Relaxed structures from a DFT study of interstitial Si inside the layer in free-standing monolayer 2H-MoTe2

They can include metastable forms and reference structures, such as a clean host or a free molecule. Learned potentials proposed many of the starting structures, and made any amorphous part.

A slab (Mo36SiTe72, charge -1, net moment 1 μB), relaxed in HSE06:
109
Lattice="21.0747 0 0 -10.5374 18.2512 0 0 0 20" pbc="T T F"
Te -1.76 5.204 8.107
Te 6.91 14.132 8.145
Te -8.622 17.196 8.099
Te 5.156 17.153 8.116
Te 3.554 2.025 8.216
Te 7.046 2.034 8.206
Te 10.532 2.032 8.209
Te 14.027 2.005 8.219
Te 0.062 2.079 8.245
Te 1.756 5.103 8.216
Te 5.272 5.079 8.223
Te 8.787 5.082 8.211
Te 12.297 5.075 8.22
Te 15.807 5.099 8.221
Te -3.526 8.146 8.214
Te 0 8.142 8.218
Te 3.507 8.116 8.201
Te 7.024 8.117 8.206
Te 10.533 8.13 8.219
Te 14.04 8.128 8.205
Te 1.733 11.146 8.198
Te 5.235 11.123 8.208
Te -5.267 11.162 8.216
Te -1.761 11.159 8.201
Te 8.768 11.179 8.229
Te 12.294 11.165 8.198
Te -6.969 14.175 8.192
Te -3.488 14.184 8.198
Te -0.016 14.18 8.203
Te 3.46 14.159 8.219
Te -5.207 17.224 8.224
Te -1.743 17.229 8.204
Te 1.724 17.223 8.213
Te 17.508 2.045 8.26
Te 10.568 14.238 8.28
Te 8.819 17.118 8.295
Mo 7.073 0.009 9.998
Mo 10.526 0.002 9.998
Si 19.345 0.995 10.002
Mo 5.299 3.039 9.999
Mo 12.282 3.033 9.999
Mo 1.825 3.086 10
Mo 8.787 3.054 9.998
Mo 15.746 3.072 10
Mo -1.761 3.364 10.001
Mo -3.484 6.123 10
Mo -0.032 6.116 10
Mo 3.505 6.112 9.999
Mo 7.034 6.098 9.998
Mo 10.539 6.094 9.998
Mo 14.051 6.113 9.999
Mo 1.762 9.139 9.998
Mo 5.257 9.105 9.998
Mo 8.765 9.136 9.998
Mo 12.3 9.146 9.998
Mo 15.79 9.138 9.998
Mo -1.765 9.153 9.998
Mo 3.474 12.129 9.998
Mo -7.025 12.166 9.998
Mo -3.497 12.172 9.998
Mo -0.012 12.158 9.998
Mo 6.956 12.163 9.999
Mo 10.565 12.153 9.999
Mo 8.593 15.024 10
Mo -5.219 15.174 9.998
Mo -1.752 15.2 9.998
Mo 1.714 15.193 9.998
Mo 5.206 15.183 9.999
Mo -8.619 15.272 9.999
Mo -10.179 18.145 10.001
Mo 6.756 18.079 10.001
Mo -6.969 18.233 10
Mo 3.491 18.2 10
Te 17.507 2.046 11.743
Te 10.569 14.237 11.719
Te 8.819 17.117 11.707
Te 3.556 2.025 11.784
Te 7.047 2.034 11.791
Te 10.531 2.032 11.788
Te 14.025 2.005 11.781
Te 0.063 2.08 11.757
Te 1.756 5.104 11.783
Te 5.272 5.08 11.774
Te 8.786 5.082 11.786
Te 12.296 5.075 11.778
Te 15.806 5.1 11.779
Te -3.526 8.147 11.784
Te 0 8.143 11.779
Te 3.507 8.117 11.795
Te 7.024 8.118 11.79
Te 10.533 8.13 11.777
Te 14.04 8.129 11.792
Te 1.733 11.146 11.798
Te 5.235 11.123 11.788
Te -5.267 11.162 11.781
Te -1.761 11.16 11.795
Te 8.768 11.179 11.768
Te 12.295 11.164 11.798
Te -6.968 14.174 11.805
Te -3.488 14.184 11.798
Te -0.017 14.18 11.793
Te 3.459 14.158 11.778
Te -5.206 17.224 11.774
Te -1.743 17.229 11.792
Te 1.723 17.222 11.785
Te -1.76 5.206 11.893
Te 6.909 14.131 11.853
Te -8.621 17.195 11.901
Te 5.155 17.152 11.883

A slab (Mo36SiTe72, charge -1, net moment 1 μB), relaxed in HSE06:
109
Lattice="21.0747 0 0 -10.5374 18.2512 0 0 0 20" pbc="T T F"
Te -1.758 5.284 8.118
Te -8.673 17.091 8.109
Te 5.135 17.143 8.122
Te 3.532 2.021 8.237
Te 7.04 2.02 8.218
Te 10.55 2.025 8.209
Te 14.079 2.007 8.217
Te 0.025 2.263 8.156
Te 5.27 5.075 8.216
Te 8.787 5.063 8.215
Te 12.311 5.056 8.226
Te 15.835 5.056 8.214
Te 1.755 5.181 8.194
Te 3.521 8.135 8.208
Te 7.029 8.102 8.213
Te 10.542 8.1 8.213
Te 14.057 8.097 8.21
Te -3.519 8.161 8.22
Te 0.011 8.199 8.197
Te -5.251 11.145 8.199
Te 5.246 11.126 8.199
Te 8.769 11.14 8.226
Te 12.313 11.128 8.219
Te -1.754 11.178 8.202
Te 1.745 11.165 8.204
Te -6.952 14.136 8.183
Te 6.937 14.13 8.182
Te -3.488 14.186 8.21
Te -0.01 14.191 8.2
Te 3.463 14.153 8.209
Te 10.551 14.155 8.235
Te -5.221 17.208 8.188
Te -1.75 17.23 8.205
Te 1.726 17.225 8.22
Te 17.672 1.972 8.31
Te 8.724 17.103 8.267
Mo 10.522 0.003 10
Si 1.037 0.359 10
Mo 19.671 0.858 10.001
Mo 8.803 3.036 10
Mo 12.315 3.014 10
Mo 15.821 3.037 10.001
Mo 5.297 3.051 10
Mo 1.813 3.203 10
Mo -1.667 3.443 10
Mo -3.503 6.129 10
Mo 3.52 6.128 10
Mo 7.028 6.079 10
Mo 10.545 6.075 10
Mo 14.083 6.073 10
Mo -0.034 6.209 10
Mo -5.278 9.141 10
Mo 5.269 9.123 10
Mo 8.782 9.105 10
Mo 12.306 9.097 10
Mo -1.744 9.175 10
Mo 1.765 9.159 10
Mo -6.979 12.137 10
Mo 3.496 12.137 10
Mo 6.965 12.133 10
Mo 10.552 12.122 10
Mo -3.503 12.16 10
Mo -0.006 12.179 10
Mo 8.683 15.015 10
Mo -8.664 15.083 10
Mo -5.231 15.188 10
Mo -1.741 15.205 10
Mo 1.727 15.185 10
Mo 5.186 15.181 10
Mo 6.769 17.997 10
Mo -6.927 18.176 10
Mo -3.489 18.231 10
Mo 3.499 18.218 10
Te 17.672 1.972 11.691
Te 8.724 17.102 11.734
Te 3.532 2.021 11.763
Te 7.04 2.02 11.782
Te 10.55 2.025 11.792
Te 14.079 2.007 11.784
Te 0.025 2.264 11.845
Te 5.27 5.075 11.785
Te 8.787 5.063 11.785
Te 12.311 5.056 11.775
Te 15.835 5.056 11.787
Te 1.756 5.181 11.807
Te 3.521 8.135 11.793
Te 7.029 8.103 11.787
Te 10.542 8.1 11.788
Te 14.057 8.097 11.79
Te -3.519 8.161 11.78
Te 0.011 8.199 11.803
Te -5.251 11.145 11.801
Te 5.246 11.126 11.801
Te 8.769 11.14 11.774
Te 12.313 11.128 11.782
Te -1.754 11.178 11.799
Te 1.745 11.165 11.796
Te -6.952 14.136 11.817
Te 6.936 14.13 11.819
Te -3.488 14.186 11.79
Te -0.01 14.191 11.8
Te 3.463 14.153 11.791
Te 10.551 14.155 11.765
Te -5.221 17.208 11.812
Te -1.75 17.23 11.795
Te 1.726 17.225 11.78
Te -1.758 5.284 11.883
Te -8.674 17.091 11.891
Te 5.135 17.143 11.879

A slab (Mo36SiTe72), relaxed in HSE06:
109
Lattice="21.0747 0 0 -10.5374 18.2512 0 0 0 20" pbc="T T F"
Te -1.753 5.214 8.104
Te -8.654 17.163 8.108
Te 5.147 17.162 8.109
Te 3.549 2.008 8.217
Te 7.042 2.026 8.211
Te 10.527 2.026 8.213
Te 14.02 2.008 8.218
Te 1.762 5.105 8.215
Te 5.274 5.069 8.225
Te 8.785 5.071 8.216
Te 12.296 5.069 8.225
Te 15.807 5.106 8.217
Te 3.523 8.123 8.211
Te 7.031 8.109 8.216
Te 10.538 8.11 8.219
Te 14.046 8.123 8.212
Te -3.519 8.152 8.219
Te 0.012 8.152 8.221
Te 5.265 11.14 8.215
Te 12.303 11.141 8.213
Te -5.259 11.158 8.215
Te -1.753 11.168 8.212
Te 1.753 11.158 8.211
Te 8.784 11.152 8.23
Te -6.992 14.166 8.225
Te -3.497 14.187 8.212
Te -0.009 14.187 8.214
Te 3.486 14.167 8.225
Te 6.997 14.173 8.219
Te 10.571 14.173 8.223
Te -5.226 17.223 8.224
Te -1.753 17.228 8.213
Te 1.72 17.223 8.222
Te 0.069 2.064 8.253
Te 17.499 2.064 8.253
Te 8.784 17.157 8.258
Mo 7.053 0.003 10.006
Mo 10.517 0.002 10.007
Si 19.321 1.014 9.995
Mo 5.293 3.026 10.003
Mo 8.783 3.044 10.005
Mo 12.277 3.027 10.004
Mo 1.829 3.081 9.998
Mo 15.74 3.08 9.999
Mo -1.753 3.37 9.996
Mo -3.481 6.123 10
Mo -0.023 6.121 9.999
Mo 3.513 6.107 10.002
Mo 7.033 6.086 10.005
Mo 10.537 6.083 10.006
Mo 14.054 6.107 10.003
Mo -5.28 9.142 10.006
Mo 1.776 9.145 10.005
Mo 5.276 9.12 10.006
Mo 8.782 9.119 10.007
Mo 12.295 9.124 10.007
Mo -1.755 9.157 10.004
Mo 3.505 12.143 10.008
Mo 14.06 12.143 10.008
Mo -3.503 12.171 10.009
Mo -0.001 12.168 10.008
Mo 7.005 12.157 10.007
Mo 10.564 12.153 10.008
Mo 8.783 15.124 10.004
Mo -8.731 15.214 10.005
Mo -5.237 15.191 10.008
Mo -1.754 15.203 10.009
Mo 1.732 15.194 10.008
Mo 5.227 15.211 10.005
Mo -10.25 18.087 9.999
Mo 6.743 18.087 10
Mo -7.002 18.206 10.003
Mo 3.494 18.205 10.003
Te 0.066 2.065 11.74
Te 17.502 2.065 11.741
Te 8.784 17.162 11.742
Te 3.545 2.01 11.784
Te 7.04 2.028 11.799
Te 10.528 2.028 11.798
Te 14.024 2.01 11.785
Te 1.759 5.102 11.784
Te 5.271 5.068 11.781
Te 8.784 5.071 11.795
Te 12.298 5.068 11.784
Te 15.81 5.103 11.783
Te -3.518 8.147 11.787
Te 0.012 8.147 11.784
Te 3.522 8.12 11.798
Te 7.03 8.107 11.797
Te 10.538 8.108 11.794
Te 14.047 8.12 11.799
Te 5.265 11.139 11.8
Te 12.303 11.14 11.803
Te -5.259 11.155 11.801
Te -1.753 11.164 11.802
Te 1.753 11.155 11.803
Te 8.783 11.152 11.786
Te -6.995 14.168 11.79
Te -3.498 14.188 11.805
Te -0.008 14.187 11.803
Te 3.488 14.168 11.789
Te 6.998 14.176 11.792
Te 10.57 14.176 11.788
Te -5.229 17.226 11.788
Te -1.753 17.23 11.802
Te 1.723 17.226 11.79
Te -1.752 5.21 11.891
Te -8.657 17.167 11.896
Te 5.151 17.166 11.895

A slab (Mo36SiTe72, charge -2, net moment 2 μB), relaxed in HSE06:
109
Lattice="21.0747 0 0 -10.5374 18.2512 0 0 0 20" pbc="T T F"
Te -1.723 5.315 8.108
Te -8.69 17.095 8.125
Te 5.115 17.141 8.127
Te 3.525 2.023 8.241
Te 7.03 2.016 8.212
Te 10.532 2.014 8.215
Te 14.019 1.951 8.168
Te 0.024 2.278 8.153
Te 12.333 5.034 8.227
Te 5.28 5.074 8.219
Te 8.796 5.056 8.215
Te 1.771 5.191 8.19
Te 3.53 8.14 8.209
Te 7.04 8.101 8.212
Te 10.558 8.088 8.223
Te 14.075 8.082 8.206
Te -3.506 8.19 8.195
Te 0.019 8.222 8.206
Te -5.253 11.145 8.211
Te 5.249 11.126 8.202
Te 8.774 11.138 8.227
Te 12.313 11.123 8.217
Te -1.755 11.192 8.197
Te 1.747 11.174 8.201
Te -6.956 14.135 8.182
Te 6.93 14.128 8.176
Te -3.497 14.186 8.203
Te -0.024 14.189 8.199
Te 3.457 14.153 8.211
Te 10.544 14.163 8.243
Te -5.233 17.205 8.189
Te -1.769 17.224 8.206
Te 1.695 17.202 8.212
Te 17.676 1.995 8.322
Te 15.891 5.02 8.283
Te 8.696 17.115 8.28
Si 1.033 0.412 10
Mo 19.656 0.882 10.001
Mo 15.697 2.906 10
Mo 5.3 3.046 10
Mo 8.784 3.029 10
Mo 12.31 2.983 10
Mo 1.811 3.219 10
Mo -1.611 3.494 10
Mo 3.533 6.132 10
Mo 7.041 6.08 10
Mo 10.558 6.05 10
Mo 14.081 6.076 10
Mo -3.398 6.21 10
Mo 0 6.226 10
Mo -5.266 9.13 10
Mo 5.28 9.121 10
Mo 8.789 9.103 10
Mo 12.328 9.095 10
Mo -1.754 9.204 10
Mo 1.779 9.178 10
Mo -6.99 12.14 10
Mo 3.495 12.139 10
Mo 6.969 12.133 10
Mo 10.555 12.12 10
Mo -3.498 12.173 10
Mo -0.008 12.182 10
Mo 8.661 15.014 10
Mo -8.662 15.09 10
Mo -5.232 15.18 10
Mo -1.758 15.2 10
Mo 1.709 15.176 10
Mo 5.183 15.175 10
Mo 6.737 18.016 10
Mo -6.936 18.173 10
Mo -3.503 18.233 10
Mo -0.034 18.236 10
Mo 3.453 18.184 10
Te 17.675 1.995 11.679
Te 15.891 5.02 11.717
Te 8.695 17.115 11.722
Te 3.526 2.023 11.759
Te 7.03 2.016 11.788
Te 10.532 2.014 11.785
Te 14.018 1.951 11.832
Te 0.024 2.279 11.848
Te 12.332 5.034 11.772
Te 5.28 5.074 11.78
Te 8.796 5.056 11.785
Te 1.771 5.192 11.81
Te 3.53 8.14 11.79
Te 7.04 8.101 11.787
Te 10.558 8.088 11.776
Te 14.075 8.082 11.794
Te -3.506 8.19 11.805
Te 0.019 8.222 11.794
Te -5.253 11.145 11.789
Te 5.249 11.126 11.797
Te 8.774 11.138 11.772
Te 12.313 11.123 11.783
Te -1.754 11.192 11.802
Te 1.747 11.174 11.798
Te -6.956 14.135 11.817
Te 6.93 14.128 11.823
Te -3.497 14.186 11.796
Te -0.024 14.189 11.8
Te 3.457 14.153 11.789
Te 10.544 14.163 11.757
Te -5.233 17.205 11.811
Te -1.77 17.224 11.794
Te 1.695 17.201 11.788
Te -1.723 5.315 11.892
Te -8.689 17.095 11.874
Te 5.114 17.141 11.873

A slab (Mo36SiTe72, charge -2), relaxed in HSE06:
109
Lattice="21.0747 0 0 -10.5374 18.2512 0 0 0 20" pbc="T T F"
Te -1.761 5.194 8.109
Te 6.881 14.11 8.083
Te 5.168 17.147 8.111
Te -8.602 17.215 8.093
Te 3.561 2.04 8.213
Te 7.052 2.04 8.207
Te 10.539 2.034 8.213
Te 14.035 1.994 8.227
Te 0.061 2.072 8.239
Te 1.754 5.097 8.217
Te 5.275 5.089 8.226
Te 8.791 5.094 8.218
Te 12.299 5.08 8.22
Te 15.81 5.089 8.225
Te -3.527 8.139 8.213
Te -0.005 8.133 8.218
Te 3.498 8.114 8.205
Te 7.026 8.134 8.208
Te 14.041 8.13 8.208
Te 10.533 8.151 8.223
Te 1.72 11.137 8.192
Te 5.204 11.113 8.195
Te -5.265 11.162 8.225
Te -1.76 11.151 8.202
Te 12.295 11.178 8.192
Te -6.94 14.172 8.173
Te -3.474 14.18 8.197
Te -0.012 14.174 8.204
Te 3.467 14.153 8.243
Te -5.199 17.223 8.238
Te -1.734 17.229 8.209
Te 1.729 17.218 8.206
Te 17.524 2.029 8.253
Te 8.745 11.225 8.264
Te 10.608 14.285 8.317
Te 8.83 17.036 8.354
Mo 3.573 0.01 10
Mo 7.088 0.017 9.999
Mo 10.54 0.001 10
Si 19.355 0.973 10
Mo 5.306 3.049 9.999
Mo 12.288 3.038 10
Mo 1.822 3.085 10
Mo 8.792 3.058 9.999
Mo 15.764 3.057 10
Mo -1.758 3.353 10
Mo -3.482 6.119 10
Mo -0.034 6.109 10
Mo 3.5 6.11 9.999
Mo 7.033 6.112 9.999
Mo 10.547 6.107 10
Mo 14.052 6.109 10
Mo -1.768 9.144 9.999
Mo 1.749 9.137 9.999
Mo 5.247 9.107 9.999
Mo 8.762 9.147 10
Mo 15.795 9.131 10
Mo 12.306 9.157 10
Mo 3.454 12.097 9.999
Mo -7.023 12.178 10
Mo -3.486 12.171 10
Mo -0.013 12.15 9.999
Mo 6.861 12.201 10
Mo 10.601 12.183 10
Mo 8.525 14.869 10
Mo -5.206 15.151 10
Mo -1.743 15.194 9.999
Mo 1.705 15.199 10
Mo 5.25 15.177 10
Mo -8.527 15.307 10
Mo 6.753 18.08 10.001
Mo -10.151 18.156 10
Mo 3.49 18.179 10
Te 8.83 17.036 11.646
Te 17.524 2.03 11.747
Te 8.745 11.225 11.736
Te 10.608 14.285 11.683
Te 3.561 2.041 11.786
Te 7.052 2.04 11.791
Te 10.539 2.034 11.786
Te 14.035 1.994 11.773
Te 0.061 2.073 11.761
Te 1.754 5.098 11.782
Te 5.275 5.089 11.773
Te 8.791 5.094 11.781
Te 12.299 5.08 11.779
Te 15.81 5.089 11.775
Te -3.527 8.14 11.786
Te -0.005 8.133 11.78
Te 3.498 8.114 11.793
Te 7.025 8.134 11.791
Te 14.041 8.13 11.791
Te 10.533 8.151 11.776
Te 1.719 11.136 11.807
Te 5.204 11.112 11.804
Te -5.265 11.162 11.774
Te -1.76 11.151 11.797
Te 12.295 11.178 11.807
Te -6.94 14.172 11.826
Te -3.474 14.18 11.802
Te -0.012 14.174 11.795
Te 3.467 14.153 11.756
Te -5.199 17.223 11.761
Te -1.734 17.229 11.79
Te 1.728 17.217 11.793
Te -1.761 5.195 11.891
Te 6.881 14.11 11.917
Te 5.168 17.147 11.889
Te -8.601 17.215 11.907

A slab (Mo36SiTe72, charge +1, net moment 1 μB), relaxed in rev-vdW-DF2:
109
Lattice="21.2289 0 0 -10.6145 18.3848 0 0 0 20" pbc="T T F"
Te -1.757 5.229 8.078
Te -8.734 17.313 8.078
Te 5.169 17.284 8.056
Te 3.579 2.034 8.188
Te 7.094 2.047 8.183
Te 10.606 2.043 8.181
Te 14.132 2.015 8.201
Te 0.08 2.089 8.233
Te 17.638 2.065 8.2
Te 1.782 5.146 8.188
Te 5.316 5.112 8.197
Te 8.851 5.111 8.187
Te 12.386 5.102 8.194
Te 15.928 5.125 8.197
Te -3.546 8.192 8.198
Te 0.012 8.201 8.194
Te 3.551 8.185 8.182
Te 7.083 8.174 8.187
Te 10.613 8.17 8.188
Te 14.144 8.174 8.182
Te -5.308 11.234 8.185
Te -1.774 11.241 8.183
Te 1.76 11.235 8.181
Te 5.303 11.228 8.181
Te 8.843 11.239 8.194
Te 12.382 11.227 8.182
Te -7.062 14.282 8.198
Te -3.536 14.292 8.183
Te -0.019 14.288 8.182
Te 3.502 14.268 8.195
Te 7.042 14.295 8.201
Te 10.633 14.296 8.197
Te 1.724 17.348 8.195
Te 8.839 17.307 8.2
Te -5.275 17.358 8.194
Te -1.774 17.355 8.182
Mo 7.097 0.008 10
Mo 10.588 0.004 10
Si 19.397 0.984 10
Mo 12.371 3.048 10
Mo 1.854 3.113 10
Mo 5.334 3.056 10
Mo 8.852 3.069 10
Mo 15.89 3.074 10
Mo -1.775 3.379 10
Mo -3.495 6.134 10
Mo 7.088 6.135 10
Mo 10.617 6.129 10
Mo 14.158 6.139 10
Mo -0.026 6.15 10
Mo 3.544 6.155 10
Mo -1.768 9.211 10
Mo 1.787 9.206 10
Mo 5.315 9.196 10
Mo 8.848 9.194 10
Mo 12.38 9.191 10
Mo 15.903 9.199 10
Mo 3.528 12.231 10
Mo 14.149 12.237 10
Mo -3.54 12.255 10
Mo -0.008 12.254 10
Mo 7.056 12.255 10
Mo 10.626 12.256 10
Mo -5.29 15.312 10
Mo -1.775 15.315 10
Mo 1.737 15.302 10
Mo 5.248 15.347 10
Mo 8.839 15.289 10
Mo -8.819 15.355 10
Mo -10.344 18.222 10
Mo 6.743 18.192 10
Mo 3.531 18.321 10
Mo -7.07 18.351 10
Te 3.579 2.034 11.811
Te 7.094 2.047 11.818
Te 10.606 2.043 11.819
Te 14.132 2.015 11.799
Te 0.081 2.089 11.767
Te 17.639 2.065 11.8
Te 1.782 5.146 11.812
Te 5.316 5.112 11.803
Te 8.851 5.111 11.813
Te 12.386 5.102 11.806
Te 15.928 5.125 11.803
Te -3.546 8.192 11.802
Te 0.012 8.201 11.806
Te 3.551 8.185 11.818
Te 7.083 8.174 11.813
Te 10.613 8.17 11.812
Te 14.144 8.174 11.818
Te -5.308 11.234 11.815
Te -1.774 11.241 11.817
Te 1.76 11.235 11.819
Te 5.303 11.228 11.819
Te 8.843 11.239 11.806
Te 12.381 11.227 11.818
Te -7.062 14.282 11.802
Te -3.536 14.292 11.817
Te -0.019 14.288 11.819
Te 3.502 14.268 11.805
Te 7.042 14.295 11.799
Te 10.633 14.296 11.803
Te 1.724 17.348 11.806
Te 8.839 17.307 11.8
Te -5.275 17.358 11.806
Te -1.774 17.356 11.819
Te -1.757 5.228 11.922
Te -8.734 17.313 11.922
Te 5.169 17.284 11.944

A slab (Mo36SiTe72), relaxed in rev-vdW-DF2:
109
Lattice="21.2289 0 0 -10.6145 18.3848 0 0 0 20" pbc="T T F"
Te -1.769 5.241 8.078
Te -8.73 17.298 8.078
Te 5.193 17.299 8.078
Te 3.564 2.026 8.192
Te 7.086 2.045 8.175
Te 10.604 2.044 8.175
Te 14.127 2.026 8.191
Te 0.064 2.082 8.234
Te 17.628 2.082 8.233
Te 1.767 5.14 8.192
Te 5.305 5.107 8.19
Te 8.845 5.11 8.178
Te 12.386 5.107 8.19
Te 15.924 5.14 8.191
Te -3.547 8.206 8.188
Te 0.008 8.206 8.188
Te 3.544 8.181 8.175
Te 7.078 8.171 8.178
Te 10.613 8.171 8.178
Te 14.147 8.181 8.175
Te -5.302 11.24 8.172
Te -1.769 11.248 8.171
Te 1.763 11.24 8.172
Te 5.303 11.227 8.174
Te 8.845 11.239 8.19
Te 12.388 11.227 8.175
Te -7.052 14.277 8.189
Te -3.529 14.295 8.171
Te -0.01 14.295 8.171
Te 3.514 14.277 8.188
Te 7.048 14.287 8.191
Te 10.643 14.287 8.191
Te 8.847 17.292 8.234
Te -5.274 17.356 8.188
Te -1.769 17.358 8.172
Te 1.736 17.355 8.188
Mo 7.1 0.005 9.99
Mo 10.591 0.005 9.99
Si 19.46 1.022 10.01
Mo 1.837 3.105 10.001
Mo 5.327 3.053 9.993
Mo 8.845 3.068 9.989
Mo 12.364 3.053 9.993
Mo 15.855 3.104 10
Mo -1.769 3.402 10.005
Mo 7.08 6.132 9.989
Mo 10.611 6.131 9.989
Mo -3.505 6.163 9.997
Mo -0.033 6.163 9.998
Mo 3.537 6.152 9.993
Mo 14.154 6.152 9.993
Mo -1.769 9.224 9.991
Mo 1.784 9.213 9.99
Mo 5.31 9.193 9.989
Mo 8.846 9.189 9.989
Mo 12.38 9.192 9.989
Mo 15.906 9.212 9.99
Mo 3.53 12.235 9.99
Mo 7.055 12.248 9.993
Mo 10.635 12.248 9.993
Mo 14.162 12.235 9.99
Mo -3.534 12.26 9.988
Mo -0.004 12.261 9.988
Mo 8.846 15.244 10.001
Mo -8.801 15.334 9.997
Mo -5.281 15.308 9.991
Mo -1.769 15.316 9.988
Mo 1.742 15.307 9.991
Mo 5.262 15.335 9.997
Mo -10.322 18.219 10.005
Mo 6.786 18.219 10.005
Mo -7.063 18.34 9.998
Mo 3.526 18.34 9.997
Te 3.571 2.027 11.803
Te 7.09 2.044 11.807
Te 10.602 2.044 11.807
Te 14.12 2.026 11.802
Te 0.068 2.084 11.777
Te 17.623 2.084 11.776
Te 1.771 5.145 11.803
Te 5.309 5.109 11.794
Te 8.845 5.111 11.8
Te 12.382 5.109 11.793
Te 15.921 5.145 11.803
Te -3.547 8.211 11.797
Te 0.009 8.212 11.798
Te 3.545 8.184 11.806
Te 7.079 8.171 11.8
Te 10.612 8.171 11.8
Te 14.146 8.184 11.806
Te -5.3 11.241 11.807
Te 1.762 11.241 11.806
Te 5.301 11.225 11.807
Te 8.845 11.235 11.793
Te 12.39 11.225 11.806
Te -1.769 11.251 11.806
Te -7.047 14.273 11.797
Te -3.526 14.293 11.806
Te -0.012 14.293 11.806
Te 3.509 14.273 11.797
Te 7.045 14.281 11.803
Te 10.646 14.281 11.804
Te 8.847 17.286 11.776
Te -5.268 17.353 11.798
Te -1.769 17.356 11.806
Te 1.731 17.353 11.797
Te -1.769 5.249 11.922
Te -8.723 17.294 11.922
Te 5.186 17.295 11.922

A slab (Mo36SiTe72, charge -1, net moment 1 μB), relaxed in r2SCAN+rVV10:
109
Lattice="21.2375 0 0 -10.6187 18.3922 0 0 0 20" pbc="T T F"
Te -1.771 5.242 8.098
Te 6.978 14.245 8.146
Te -8.695 17.324 8.089
Te 5.203 17.287 8.108
Te 3.579 2.038 8.21
Te 7.1 2.047 8.204
Te 10.616 2.045 8.206
Te 14.14 2.019 8.213
Te 0.063 2.093 8.229
Te 17.649 2.06 8.245
Te 1.771 5.14 8.213
Te 5.315 5.115 8.219
Te 8.856 5.118 8.209
Te 12.394 5.112 8.216
Te 15.932 5.135 8.215
Te -3.549 8.207 8.211
Te 0.005 8.204 8.214
Te 3.538 8.178 8.199
Te 7.082 8.179 8.206
Te 10.618 8.189 8.215
Te 14.152 8.188 8.203
Te -5.303 11.245 8.211
Te -1.77 11.244 8.2
Te 1.752 11.232 8.197
Te 5.283 11.211 8.205
Te 12.392 11.249 8.2
Te 8.839 11.261 8.224
Te -7.022 14.281 8.19
Te -3.514 14.293 8.198
Te -0.012 14.289 8.201
Te 3.494 14.268 8.216
Te -5.252 17.357 8.221
Te -1.756 17.36 8.203
Te 1.741 17.354 8.21
Te 10.653 14.343 8.268
Te 8.89 17.253 8.28
Mo 7.125 0.007 10.003
Mo 10.61 0 10.003
Si 19.495 1.007 9.995
Mo 1.832 3.103 10
Mo 5.338 3.061 10.002
Mo 8.857 3.073 10.003
Mo 12.381 3.056 10.002
Mo 15.877 3.09 10
Mo -1.771 3.389 9.998
Mo 7.089 6.141 10.003
Mo 10.623 6.139 10.003
Mo -3.505 6.165 10.001
Mo -0.033 6.16 10.001
Mo 3.537 6.156 10.002
Mo 14.162 6.155 10.002
Mo -1.773 9.221 10.003
Mo 1.78 9.209 10.003
Mo 5.3 9.178 10.003
Mo 8.839 9.205 10.003
Mo 12.396 9.211 10.003
Mo 15.916 9.207 10.003
Mo 3.509 12.224 10.003
Mo -7.072 12.257 10.003
Mo -3.523 12.263 10.004
Mo -0.007 12.253 10.004
Mo 7.019 12.258 10.002
Mo 10.644 12.251 10.002
Mo 8.682 15.152 10
Mo -5.264 15.291 10.003
Mo -1.762 15.315 10.004
Mo 1.733 15.308 10.003
Mo 5.257 15.305 10.001
Mo -8.692 15.386 10.001
Mo 6.815 18.22 9.998
Mo -10.262 18.288 9.998
Mo 3.528 18.338 10.001
Mo -7.034 18.37 10.001
Te 10.652 14.345 11.734
Te 8.89 17.255 11.715
Te 3.578 2.038 11.791
Te 7.1 2.047 11.801
Te 10.617 2.045 11.799
Te 14.141 2.019 11.788
Te 0.061 2.092 11.767
Te 17.65 2.059 11.751
Te 1.77 5.139 11.789
Te 5.314 5.115 11.786
Te 8.856 5.118 11.797
Te 12.395 5.111 11.789
Te 15.933 5.134 11.787
Te -3.549 8.205 11.794
Te 0.004 8.202 11.791
Te 3.538 8.177 11.807
Te 7.081 8.178 11.8
Te 10.618 8.189 11.791
Te 14.152 8.187 11.803
Te -5.303 11.244 11.795
Te -1.77 11.244 11.807
Te 1.753 11.232 11.809
Te 5.283 11.212 11.801
Te 12.391 11.249 11.806
Te 8.839 11.262 11.781
Te -7.024 14.282 11.815
Te -3.515 14.293 11.809
Te -0.012 14.289 11.806
Te 3.496 14.269 11.789
Te -5.253 17.357 11.784
Te -1.756 17.361 11.803
Te 1.743 17.355 11.794
Te -1.771 5.239 11.902
Te 6.979 14.247 11.856
Te -8.697 17.325 11.911
Te 5.205 17.288 11.892
